Relaxed surfaces of Hf2CoAl3 (R-3m)

Miller indices refer to the conventional cell with roughly a = 5.2 Å, c = 12.4 Å. A slab's termination, or an adsorbate's site, needn't be the most stable one. Unless it was free, the lattice is the bulk crystal's, which may come from another functional.

A (02-21) slab (24 Al, 8 Co and 16 Hf atoms), relaxed in RPBE:
48
Lattice="8.8589 0 0 -3.1217 10.0433 0 0 0 23.9612" pbc="T T F"
Co 1.173 8.629 8.204
Al -1.105 7.878 8.412
Hf 8.781 0.099 8.516
Al 5.901 0.471 8.506
Al 0.763 2.978 8.474
Hf 7.274 4.792 8.487
Al 3.554 8.01 8.496
Al 5.041 2.985 8.627
Al 4.384 5.478 8.631
Hf 2.925 0.802 8.995
Hf 1.289 6.017 8.985
Co 7.316 2.246 9.662
Co 5.666 7.408 9.696
Hf 2.832 3.642 10.574
Hf 1.24 8.643 10.616
Al -1.002 6.571 10.805
Al 3.521 6.595 10.845
Al -1.719 9.103 10.84
Al 0.687 1.6 10.862
Al 5.102 1.581 10.86
Al -0.104 4.081 10.853
Hf 5.775 4.543 11.195
Hf 4.246 9.554 11.172
Co 2.905 0.82 11.993
Co 1.272 5.983 11.968
Hf 7.26 2.259 12.766
Hf 5.668 7.292 12.789
Al 0.656 0.207 13.117
Al 4.28 2.722 13.108
Al -0.926 5.222 13.101
Al 3.49 5.203 13.099
Al 2.774 7.743 13.121
Al 5.179 0.231 13.157
Hf -0.186 8.203 13.345
Hf 1.344 3.16 13.387
Co 5.72 4.557 14.299
Co 4.247 9.437 14.265
Hf 2.887 0.785 14.976
Hf 1.251 6.001 14.966
Al -0.208 1.324 15.33
Al -0.864 3.817 15.334
Hf 4.254 6.703 15.445
Hf 5.761 2.01 15.474
Al 3.414 3.825 15.487
Al -1.724 6.331 15.455
Al -2.499 8.836 15.465
Al 2.16 8.968 15.549
Co -0.118 8.216 15.757

A (02-21) slab with Cl added as an adsorbate (24 Al, 1 Cl, 8 Co and 16 Hf atoms), relaxed in RPBE with the first 25 atoms held:
49
Lattice="8.8589 0 0 -3.1217 10.0433 0 0 0 23.9612" pbc="T T F"
Co 1.173 8.629 6.954
Al 0.763 2.978 7.224
Hf 7.274 4.792 7.237
Al -1.105 7.878 7.162
Al 3.554 8.01 7.246
Hf 8.781 0.099 7.266
Al 5.901 0.471 7.256
Al 5.041 2.985 7.377
Al 4.384 5.478 7.381
Hf 2.925 0.802 7.745
Hf 1.289 6.017 7.735
Co 7.316 2.246 8.412
Co 5.666 7.408 8.446
Hf 2.832 3.642 9.324
Hf 1.24 8.643 9.366
Al 0.687 1.6 9.612
Al 5.102 1.581 9.61
Al -0.104 4.081 9.603
Al -1.002 6.571 9.555
Al 3.521 6.595 9.595
Al -1.719 9.103 9.59
Hf 5.775 4.543 9.945
Hf 4.246 9.554 9.922
Co 2.905 0.82 10.743
Co 1.272 5.983 10.718
Hf 7.268 2.263 11.52
Hf 5.664 7.285 11.54
Al 4.294 2.713 11.825
Al 0.64 0.21 11.86
Al 5.174 0.226 11.87
Al -0.926 5.221 11.853
Al 3.484 5.212 11.886
Al 2.764 7.732 11.904
Hf 1.355 3.176 12.149
Hf -0.192 8.206 12.078
Co 4.224 9.463 13.025
Co 5.704 4.572 13.062
Hf 2.878 0.787 13.705
Hf 1.22 5.995 13.802
Al -0.188 1.347 14.071
Al -0.898 3.826 14.088
Hf 5.785 1.951 14.207
Al 3.48 3.686 14.153
Al -1.739 6.346 14.188
Al -2.535 8.842 14.202
Al 2.104 9.037 14.242
Hf 4.242 6.718 14.258
Co -0.158 8.236 14.48
Cl 2.652 6.029 16.122

A (02-21) slab with Cl added as an adsorbate (24 Al, 1 Cl, 8 Co and 16 Hf atoms), relaxed in RPBE with the first 25 atoms held:
49
Lattice="8.8589 0 0 -3.1217 10.0433 0 0 0 23.9612" pbc="T T F"
Co 1.173 8.629 6.954
Al 0.763 2.978 7.224
Hf 7.274 4.792 7.237
Al -1.105 7.878 7.162
Al 3.554 8.01 7.246
Hf 8.781 0.099 7.266
Al 5.901 0.471 7.256
Al 5.041 2.985 7.377
Al 4.384 5.478 7.381
Hf 2.925 0.802 7.745
Hf 1.289 6.017 7.735
Co 7.316 2.246 8.412
Co 5.666 7.408 8.446
Hf 2.832 3.642 9.324
Hf 1.24 8.643 9.366
Al 0.687 1.6 9.612
Al 5.102 1.581 9.61
Al -0.104 4.081 9.603
Al -1.002 6.571 9.555
Al 3.521 6.595 9.595
Al -1.719 9.103 9.59
Hf 5.775 4.543 9.945
Hf 4.246 9.554 9.922
Co 2.905 0.82 10.743
Co 1.272 5.983 10.718
Hf 7.258 2.259 11.525
Hf 5.673 7.296 11.553
Al 4.264 2.714 11.841
Al -0.933 5.218 11.84
Al 0.652 0.211 11.858
Al 5.154 0.226 11.883
Al 3.523 5.215 11.882
Al 2.795 7.749 11.893
Hf 1.351 3.173 12.144
Hf -0.189 8.199 12.075
Co 5.746 4.469 13.029
Co 4.211 9.531 12.989
Hf 2.875 0.779 13.718
Hf 1.225 6.004 13.689
Al -0.185 1.336 14.079
Al -0.871 3.826 14.094
Al -1.765 6.326 14.147
Hf 5.769 1.977 14.209
Al 3.44 3.78 14.201
Al -2.543 8.829 14.171
Al 2.134 8.974 14.268
Hf 4.217 6.713 14.436
Co -0.155 8.21 14.48
Cl 3.955 6.651 16.796
